Relaxed structures: P-1 HfZrO4(001) [baddeleyite (001)] on Pmc21 ScAlN2(010) [wurtzite (10-10)]

2 cells of HfZrO4(001) on 3 of ScAlN2(010), with [100] along [001]; the film is strained by −3.6% and −4.1% in the plane and +3.7% along its normal. The learned potential PET-MAD placed the film on the substrate, for up to three pairs of terminations. DFT then relaxed up to 6 Å on each side of the interface, with the rest of the substrate held and the rest of the film rigid, and the same atoms of each slab alone.

The strained slab of P-1 HfZrO4(001) [baddeleyite (001)] alone (16 Hf, 64 O and 16 Zr atoms), relaxed in r2SCAN+rVV10:
96
Lattice="0 4.9339 0 -9.9652 0 0 0 0 34.56" pbc="T T F"
O -9.127 3.781 6.709
O -4.145 3.781 6.709
O -6.626 1.572 6.953
O -1.643 1.572 6.953
Zr -5.441 0.057 7.605
Zr -0.458 0.057 7.605
Hf -7.967 2.679 7.915
Hf -2.984 2.679 7.915
O -9.183 1.229 8.515
O -4.2 1.229 8.515
O -6.877 4.204 8.829
O -1.895 4.205 8.829
O -9.377 3.774 9.364
O -4.394 3.774 9.364
O -7.091 1.855 9.788
O -2.108 1.855 9.788
Hf -8.265 0.282 10.294
Hf -3.282 0.282 10.294
Zr -5.769 3.032 10.696
Zr -0.786 3.032 10.696
O -9.558 1.485 11.177
O -4.575 1.485 11.177
O -6.833 4.595 11.658
O -1.85 4.595 11.658
O -9.257 4.078 12.024
O -4.275 4.078 12.024
O -6.492 2.288 12.626
O -1.509 2.288 12.626
Zr -5.372 0.652 13.008
Zr -0.389 0.652 13.008
Hf -7.871 3.468 13.439
Hf -2.888 3.468 13.439
O -8.966 1.827 13.822
O -3.983 1.827 13.822
O -6.796 0.057 14.437
O -1.814 0.057 14.437
O -9.341 4.466 14.711
O -4.358 4.466 14.711
O -7.168 2.693 15.32
O -2.186 2.693 15.32
Hf -8.269 1.055 15.709
Hf -3.286 1.055 15.709
Zr -5.785 3.874 16.141
Zr -0.802 3.874 16.141
O -9.644 2.239 16.521
O -4.661 2.239 16.521
O -6.861 0.478 17.142
O -1.878 0.478 17.142
O -9.27 4.88 17.421
O -4.287 4.88 17.421
O -6.481 3.12 18.042
O -1.499 3.12 18.042
Zr -5.361 1.483 18.423
Zr -0.378 1.483 18.423
Hf -7.86 4.3 18.855
Hf -2.877 4.3 18.855
O -8.955 2.659 19.238
O -3.972 2.659 19.238
O -6.786 0.888 19.853
O -1.803 0.888 19.853
O -9.33 0.364 20.126
O -4.348 0.364 20.126
O -7.157 3.525 20.736
O -2.175 3.525 20.736
Hf -8.258 1.887 21.124
Hf -3.275 1.887 21.124
Zr -5.774 4.705 21.557
Zr -0.791 4.705 21.557
O -9.633 3.071 21.936
O -4.651 3.071 21.936
O -6.867 1.278 22.537
O -1.884 1.278 22.537
O -9.292 0.768 22.903
O -4.31 0.768 22.903
O -6.572 3.868 23.382
O -1.59 3.868 23.382
Zr -5.371 2.326 23.872
Zr -0.389 2.326 23.872
Hf -7.862 0.143 24.264
Hf -2.879 0.143 24.264
O -9.053 3.52 24.792
O -4.07 3.52 24.792
O -6.758 1.591 25.194
O -1.775 1.591 25.194
O -9.255 1.167 25.73
O -4.273 1.167 25.73
O -6.95 4.135 26.045
O -1.967 4.135 26.045
Hf -8.164 2.685 26.649
Hf -3.182 2.685 26.649
Zr -5.7 0.367 26.95
Zr -0.717 0.367 26.95
O -9.487 3.812 27.625
O -4.505 3.812 27.625
O -6.988 1.583 27.853
O -2.006 1.583 27.853

The interface (24 Al, 16 Hf, 48 N, 64 O, 24 Sc and 16 Zr atoms), relaxed in r2SCAN+rVV10:
192
Lattice="0 4.9339 0 -9.9652 0 0 0 0 57.6" pbc="T T F"
N -6.65 2.862 6.626
N -3.328 2.862 6.626
N -0.006 2.862 6.626
Sc -6.649 4.903 6.601
Sc -3.328 4.903 6.601
Sc -0.006 4.903 6.601
Al -8.311 2.433 7.463
Al -4.989 2.433 7.463
Al -1.668 2.433 7.463
N -8.311 0.511 7.608
N -4.989 0.511 7.608
N -1.667 0.511 7.608
N -8.31 2.97 9.277
N -4.988 2.97 9.277
N -1.666 2.97 9.277
Al -8.309 4.844 9.397
Al -4.988 4.844 9.397
Al -1.666 4.844 9.397
N -6.648 0.309 10.302
N -3.326 0.309 10.302
N -0.005 0.309 10.302
Sc -6.647 2.473 10.349
Sc -3.325 2.473 10.349
Sc -0.004 2.473 10.349
Sc -6.644 0.003 12.419
Sc -3.322 0.003 12.419
Sc 0 0.003 12.419
N -6.644 2.775 12.466
N -3.322 2.775 12.466
N 0 2.775 12.466
Al -8.304 2.375 13.394
Al -4.983 2.375 13.394
Al -1.661 2.375 13.394
N -8.304 0.497 13.513
N -4.983 0.497 13.513
N -1.661 0.497 13.513
N -8.304 2.964 15.165
N -4.983 2.964 15.165
N -1.661 2.964 15.165
Al -8.304 4.842 15.284
Al -4.983 4.842 15.284
Al -1.661 4.842 15.284
N -6.644 0.308 16.211
N -3.322 0.308 16.211
N 0 0.308 16.211
Sc -6.644 2.47 16.259
Sc -3.322 2.47 16.259
Sc 0 2.47 16.259
Sc -6.644 0.003 18.334
Sc -3.322 0.003 18.334
Sc 0 0.003 18.334
N -6.644 2.775 18.382
N -3.322 2.775 18.382
N 0 2.775 18.382
Al -8.304 2.375 19.309
Al -4.983 2.375 19.309
Al -1.661 2.375 19.309
N -8.304 0.497 19.428
N -4.983 0.497 19.428
N -1.661 0.497 19.428
N -8.304 2.964 21.081
N -4.983 2.964 21.081
N -1.661 2.964 21.081
Al -8.304 4.842 21.199
Al -4.983 4.842 21.199
Al -1.661 4.842 21.199
N -6.644 0.308 22.127
N -3.322 0.308 22.127
N 0 0.308 22.127
Sc -6.644 2.47 22.174
Sc -3.322 2.47 22.174
Sc 0 2.47 22.174
Sc -9.956 0.003 24.225
Sc -3.346 0.014 24.26
N -9.954 2.78 24.265
N -6.596 2.77 24.291
N -3.341 2.79 24.295
Sc -6.592 4.93 24.253
Al -8.283 2.355 25.162
Al -1.66 2.399 25.181
N -8.262 0.474 25.275
N -1.673 0.525 25.276
Al -4.965 2.38 25.274
N -4.974 0.497 25.453
N -8.294 2.922 26.91
N -1.653 3.036 26.93
Al -8.345 4.806 27.049
N -4.96 2.954 27.075
Al -1.59 4.918 27.059
Al -4.962 4.85 27.241
N -9.929 0.417 27.872
Sc 0 2.471 28.032
N -3.22 0.416 28.125
Sc -6.696 2.5 28.059
Sc -3.215 2.565 28.118
N -6.74 0.132 28.181
O -8.826 3.451 29.741
O -1.503 2.003 29.805
O -3.78 3.481 29.922
O -6.585 2.005 30.081
Hf -7.556 0.118 30.224
Hf -2.631 0.241 30.236
Zr -0.118 2.708 31.116
Zr -5.106 2.724 31.187
O -8.946 1.034 31.406
O -3.934 1.054 31.445
O -1.284 4.394 31.628
O -6.265 4.432 31.66
O -8.798 3.631 32.575
O -3.834 3.654 32.639
O -1.073 1.941 32.899
O -6.017 1.963 32.974
Zr -9.928 0.236 33.279
Zr -4.948 0.238 33.374
Hf -7.487 2.931 33.913
Hf -2.474 2.94 33.906
O -8.598 1.332 34.287
O -3.602 1.349 34.304
O -1.367 4.514 34.735
O -6.362 4.508 34.76
O -8.875 3.955 35.215
O -3.899 3.971 35.218
O -6.699 2.166 35.761
O -1.717 2.166 35.761
Hf -7.8 0.528 36.149
Hf -2.817 0.528 36.149
Zr -5.316 3.347 36.581
Zr -0.333 3.347 36.581
O -9.175 1.712 36.961
O -4.192 1.712 36.961
O -6.391 4.885 37.582
O -1.409 4.885 37.582
O -8.801 4.353 37.861
O -3.818 4.353 37.861
O -6.012 2.593 38.482
O -1.03 2.593 38.482
Zr -9.874 0.956 38.864
Zr -4.892 0.956 38.864
Hf -7.391 3.773 39.295
Hf -2.408 3.773 39.295
O -8.486 2.132 39.678
O -3.503 2.132 39.678
O -6.317 0.362 40.293
O -1.334 0.362 40.293
O -8.861 4.771 40.567
O -3.879 4.771 40.567
O -6.688 2.998 41.176
O -1.706 2.998 41.176
Hf -7.789 1.36 41.565
Hf -2.806 1.36 41.565
Zr -5.305 4.178 41.997
Zr -0.322 4.178 41.997
O -9.164 2.544 42.377
O -4.182 2.544 42.377
O -6.381 0.783 42.998
O -1.398 0.783 42.998
O -8.79 0.251 43.277
O -3.808 0.251 43.277
O -6.002 3.424 43.897
O -1.019 3.424 43.897
Zr -9.864 1.787 44.279
Zr -4.881 1.787 44.279
Hf -7.38 4.604 44.711
Hf -2.397 4.604 44.711
O -8.475 2.963 45.094
O -3.492 2.963 45.094
O -6.284 1.155 45.685
O -1.302 1.155 45.685
O -8.808 0.659 46.052
O -3.825 0.659 46.052
O -6.569 3.736 46.515
O -1.587 3.736 46.515
Hf -7.754 2.199 47.014
Hf -2.771 2.199 47.014
Zr -5.27 0.001 47.409
Zr -0.287 0.001 47.409
O -9.038 3.392 47.945
O -4.055 3.392 47.945
O -6.394 1.449 48.337
O -1.411 1.449 48.337
O -8.855 1.054 48.888
O -3.873 1.054 48.888
O -6.194 3.986 49.19
O -1.211 3.986 49.19
Zr -9.945 2.567 49.848
Zr -4.963 2.567 49.848
Hf -7.432 0.243 50.065
Hf -2.449 0.243 50.065
O -8.635 3.745 50.796
O -3.652 3.745 50.796
O -6.188 1.458 51.007
O -1.205 1.458 51.007

The strained slab of P-1 HfZrO4(001) [baddeleyite (001)] alone (16 Hf, 64 O and 16 Zr atoms), relaxed in r2SCAN+rVV10:
96
Lattice="0 4.9339 0 -9.9652 0 0 0 0 34.56" pbc="T T F"
O -8.986 3.709 6.701
O -4.004 3.709 6.701
O -6.551 1.438 6.933
O -1.569 1.438 6.933
Hf -7.74 4.912 7.644
Hf -2.758 4.912 7.644
Zr -5.216 2.594 7.861
Zr -0.233 2.594 7.861
O -8.968 1.17 8.519
O -3.985 1.17 8.519
O -6.292 4.126 8.809
O -1.31 4.126 8.809
O -8.753 3.713 9.365
O -3.77 3.713 9.365
O -6.112 1.786 9.78
O -1.129 1.787 9.781
Zr -9.903 0.213 10.294
Zr -4.921 0.213 10.294
Hf -7.421 2.947 10.709
Hf -2.438 2.947 10.709
O -8.601 1.411 11.19
O -3.618 1.41 11.19
O -6.367 4.5 11.66
O -1.385 4.5 11.66
O -8.89 3.997 12.024
O -3.908 3.996 12.024
O -6.696 2.187 12.615
O -1.713 2.187 12.615
Hf -7.796 0.549 13.004
Hf -2.814 0.549 13.004
Zr -5.312 3.368 13.436
Zr -0.33 3.368 13.436
O -9.171 1.733 13.815
O -4.189 1.733 13.815
O -6.388 4.906 14.436
O -1.405 4.906 14.436
O -8.798 4.374 14.716
O -3.815 4.374 14.716
O -6.009 2.614 15.336
O -1.026 2.614 15.336
Zr -9.871 0.977 15.718
Zr -4.888 0.977 15.718
Hf -7.388 3.794 16.149
Hf -2.405 3.794 16.149
O -8.482 2.153 16.533
O -3.5 2.153 16.533
O -6.313 0.383 17.147
O -1.331 0.383 17.147
O -8.858 4.792 17.421
O -3.875 4.792 17.421
O -6.685 3.019 18.031
O -1.702 3.019 18.031
Hf -7.785 1.381 18.419
Hf -2.803 1.381 18.419
Zr -5.302 4.199 18.851
Zr -0.319 4.199 18.851
O -9.161 2.565 19.231
O -4.178 2.565 19.231
O -6.377 0.804 19.852
O -1.395 0.804 19.852
O -8.787 0.272 20.131
O -3.804 0.272 20.131
O -5.998 3.445 20.752
O -1.016 3.445 20.752
Zr -9.86 1.808 21.133
Zr -4.878 1.808 21.133
Hf -7.377 4.625 21.565
Hf -2.394 4.625 21.565
O -8.472 2.984 21.948
O -3.489 2.984 21.948
O -6.281 1.176 22.539
O -1.298 1.176 22.539
O -8.804 0.68 22.907
O -3.822 0.68 22.907
O -6.566 3.757 23.37
O -1.583 3.757 23.37
Hf -7.75 2.22 23.869
Hf -2.768 2.22 23.869
Zr -5.266 0.022 24.263
Zr -0.284 0.022 24.263
O -9.035 3.413 24.799
O -4.052 3.413 24.799
O -6.39 1.47 25.191
O -1.408 1.47 25.191
O -8.852 1.075 25.742
O -3.869 1.075 25.742
O -6.19 4.007 26.044
O -1.208 4.007 26.044
Zr -9.942 2.588 26.703
Zr -4.959 2.588 26.703
Hf -7.428 0.264 26.919
Hf -2.446 0.264 26.919
O -8.631 3.766 27.65
O -3.649 3.766 27.65
O -6.185 1.479 27.862
O -1.202 1.479 27.862
